Relaxed crystal structures

Cu(H2PO2)2 (Pbca), relaxed in r2SCAN+rVV10:
{"group": "Pbca", "cell": {"a": 5.242, "b": 6.187, "c": 13.933}, "sites": [["Cu", "4a", 0, 0, 0], ["H", "8c", 0.0135, 0.2224, 0.2828], ["H", "8c", 0.0858, 0.0898, 0.6481], ["P", "8c", 0.0433, 0.1052, 0.3685], ["O", "8c", 0.0988, 0.7149, 0.0493], ["O", "8c", 0.1725, 0.5631, 0.3799]]}

CoC2PO4NH6 (P-1), relaxed in r2SCAN+rVV10:
{"group": "P-1", "cell": {"a": 5.049, "b": 10.62, "c": 10.626, "alpha": 67.52, "beta": 86.82, "gamma": 80.23}, "sites": [["N", "2i", 0.1542, 0.3759, 0.0876], ["N", "2i", 0.1433, 0.4103, 0.622], ["H", "2i", -0.0057, 0.3325, 0.15], ["H", "2i", -0.0151, 0.3769, 0.6853], ["H", "2i", 0.0873, 0.2934, 0.9433], ["H", "2i", 0.1366, 0.2528, 0.5474], ["H", "2i", 0.1424, 0.5927, 0.6593], ["H", "2i", 0.2215, 0.4897, 0.2033], ["H", "2i", 0.2634, 0.4359, 0.882], ["H", "2i", 0.2957, 0.5911, 0.5071], ["H", "2i", 0.3101, 0.3877, 0.4446], ["H", "2i", 0.3318, 0.3109, 0.1242], ["H", "2i", 0.328, 0.5556, 0.0338], ["H", "2i", 0.3295, 0.3657, 0.6766], ["Co", "2i", 0.2114, 0.9876, 0.3598], ["Co", "2i", 0.2919, 0.9981, 0.8589], ["C", "2i", 0.097, 0.3943, 0.9455], ["C", "2i", 0.1247, 0.5631, 0.5731], ["C", "2i", 0.1319, 0.3642, 0.5068], ["C", "2i", 0.1675, 0.5099, 0.0991], ["P", "2i", 0.2876, 0.8162, 0.1656], ["P", "2i", 0.3341, 0.8298, 0.6755], ["O", "2i", 0.0207, 0.1546, 0.8416], ["O", "2i", 0.1594, 0.9489, 0.7134], ["O", "2i", 0.2331, 0.8436, 0.5366], ["O", "2i", 0.302, 0.6905, 0.7849], ["O", "2i", 0.3751, 0.6671, 0.2623], ["O", "2i", 0.3886, 0.9171, 0.2225], ["O", "2i", 0.4096, 0.8435, 0.0235], ["O", "2i", 0.3705, 0.1502, 0.328]]}

CoH6C4O6 (P21/c), relaxed in r2SCAN+rVV10:
{"group": "P2_1/c", "cell": {"a": 5.036, "b": 6.791, "c": 9.074, "beta": 109.34}, "sites": [["Co", "2a", 0, 0, 0], ["H", "4e", 0.2204, -0.0085, 0.4138], ["H", "4e", 0.3451, 0.1863, 0.3233], ["H", "4e", 0.4721, 0.2025, 0.0682], ["C", "4e", 0.0961, 0.694, 0.2133], ["C", "4e", 0.2033, 0.1494, 0.388], ["O", "4e", 0.1963, 0.6102, 0.3447], ["O", "4e", 0.2376, 0.6861, 0.6638], ["O", "4e", 0.2704, 0.2406, 0.0295]]}

CoC4H2O4·3H2O (P-1), relaxed in r2SCAN+rVV10:
{"group": "P-1", "cell": {"a": 6.689, "b": 7.514, "c": 7.963, "alpha": 102.38, "beta": 111.24, "gamma": 91.84}, "sites": [["Co", "1a", 0, 0, 0], ["Co", "1e", 0.5, 0.5, 0], ["H", "2i", 0.0162, 0.413, 0.2461], ["H", "2i", 0.2764, 0.8295, 0.8287], ["H", "2i", 0.2574, 0.2218, 0.3295], ["H", "2i", 0.281, 0.7767, 0.5026], ["H", "2i", 0.3122, 0.041, 0.8515], ["H", "2i", 0.2962, 0.2584, 0.1567], ["H", "2i", 0.3636, 0.7926, 0.166], ["H", "2i", 0.4119, 0.2591, 0.7111], ["C", "2i", 0.0147, 0.3386, 0.8556], ["C", "2i", 0.08, 0.5566, 0.2857], ["C", "2i", 0.2241, 0.631, 0.4564], ["C", "2i", 0.3007, 0.5189, 0.5949], ["O", "2i", 0.0962, 0.8013, 0.1457], ["O", "2i", 0.2028, 0.3966, 0.9764], ["O", "2i", 0.2107, 0.9426, 0.8482], ["O", "2i", 0.258, 0.1607, 0.2068], ["O", "2i", 0.2909, 0.3476, 0.5402], ["O", "2i", 0.371, 0.6043, 0.7656], ["O", "2i", 0.4942, 0.2353, 0.8353]]}

CoC4H2O4·3H2O (Cc), relaxed in r2SCAN+rVV10:
{"group": "Cc", "cell": {"a": 7.84, "b": 13.291, "c": 6.699, "beta": 97.09}, "sites": [["Co", "4a", 0.0199, 0.1637, 0.0232], ["O", "4a", 0.0491, 0.0341, 0.1947], ["O", "4a", 0.2417, 0.2116, 0.1856], ["O", "4a", 0.1459, 0.8808, 0.2841], ["O", "4a", 0.4946, 0.1988, 0.373], ["O", "4a", 0.7814, 0.1112, 0.8839], ["O", "4a", 0.908, 0.2309, 0.2658], ["O", "4a", 0.7733, 0.0899, 0.4983], ["C", "4a", 0.1629, 0.9672, 0.2073], ["C", "4a", 0.3797, 0.1661, 0.2376], ["C", "4a", 0.3329, 0.9838, 0.1364], ["C", "4a", 0.4244, 0.0688, 0.1478], ["H", "4a", 0.3936, 0.916, 0.089], ["H", "4a", 0.5543, 0.0665, 0.1067], ["H", "4a", 0.7941, 0.098, 0.7382], ["H", "4a", 0.7059, 0.1696, 0.8708], ["H", "4a", 0.8804, 0.1782, 0.3598], ["H", "4a", 0.8132, 0.2793, 0.2587], ["H", "4a", 0.7734, 0.0197, 0.4554], ["H", "4a", 0.6614, 0.1202, 0.4479]]}

CuC4H4O4·H2O (Pmn21), relaxed in r2SCAN+rVV10:
{"group": "Pmn2_1", "cell": {"a": 7.031, "b": 6.029, "c": 6.579}, "sites": [["Cu", "2a", 0, 0.0851, 0], ["H", "2a", 0, 0.4732, 0.5446], ["H", "2a", 0, 0.5861, 0.0872], ["H", "4b", 0.1103, 0.8575, 0.7054], ["H", "4b", 0.1264, 0.3275, 0.3547], ["C", "2a", 0, 0.427, 0.3843], ["C", "2a", 0, 0.631, 0.2492], ["C", "4b", 0.1769, 0.7748, 0.275], ["O", "2a", 0, 0.8006, 0.7784], ["O", "4b", 0.1958, 0.9478, 0.1667], ["O", "4b", 0.2005, 0.2842, 0.9028]]}

CuC4H4O4·H2O (P-1), relaxed in r2SCAN+rVV10:
{"group": "P-1", "cell": {"a": 6.659, "b": 8.015, "c": 7.194, "alpha": 59.52, "beta": 115.03, "gamma": 99.6}, "sites": [["Cu", "2i", 0.1213, 0.9806, 0.2004], ["O", "2i", 0.2919, 0.9454, 0.5516], ["O", "2i", 0.2975, 0.1872, 0.0506], ["O", "2i", 0.0757, 0.2223, 0.694], ["O", "2i", 0.3032, 0.7936, 0.2297], ["O", "2i", 0.085, 0.8223, 0.8751], ["C", "2i", 0.2402, 0.2654, 0.8299], ["C", "2i", 0.2489, 0.7468, 0.073], ["C", "2i", 0.3719, 0.4272, 0.716], ["C", "2i", 0.3854, 0.5833, 0.1261], ["H", "2i", 0.2874, 0.563, 0.654], ["H", "2i", 0.3102, 0.4488, 0.2128], ["H", "2i", 0.3548, 0.4274, 0.5589], ["H", "2i", 0.3642, 0.5963, 0.9608], ["H", "2i", 0.1978, 0.9131, 0.6369], ["H", "2i", 0.4397, 0.8949, 0.6731]]}

NiH6C4O6 (P21/c), relaxed in r2SCAN+rVV10:
{"group": "P2_1/c", "cell": {"a": 4.97, "b": 6.865, "c": 8.916, "beta": 108.3}, "sites": [["Ni", "2a", 0, 0, 0], ["H", "4e", 0.209, -0.002, 0.4172], ["H", "4e", 0.348, 0.1838, 0.3238], ["H", "4e", 0.4685, 0.1974, 0.0672], ["C", "4e", 0.0982, 0.7014, 0.2158], ["C", "4e", 0.199, 0.1535, 0.3885], ["O", "4e", 0.199, 0.6156, 0.3473], ["O", "4e", 0.2384, 0.6742, 0.6682], ["O", "4e", 0.2642, 0.2337, 0.0298]]}

NH4Ni(HCO2)3 (P63), relaxed in r2SCAN+rVV10:
{"group": "P6_3", "cell": {"a": 7.283, "c": 7.982}, "sites": [["Ni", "2b", "1/3", "2/3", 0.2468], ["O", "6c", 0.5742, 0.8957, 0.1072], ["O", "6c", 0.6971, 0.1183, 0.8928], ["C", "6c", 0.5495, -0.0044, -0.0121], ["H", "6c", 0.3905, -0.027, -0.0325], ["N", "2a", 0, 0, 0.0811], ["H", "2a", 0, 0, 0.9537], ["H", "6c", 0.8469, 0.96, 0.1168]]}
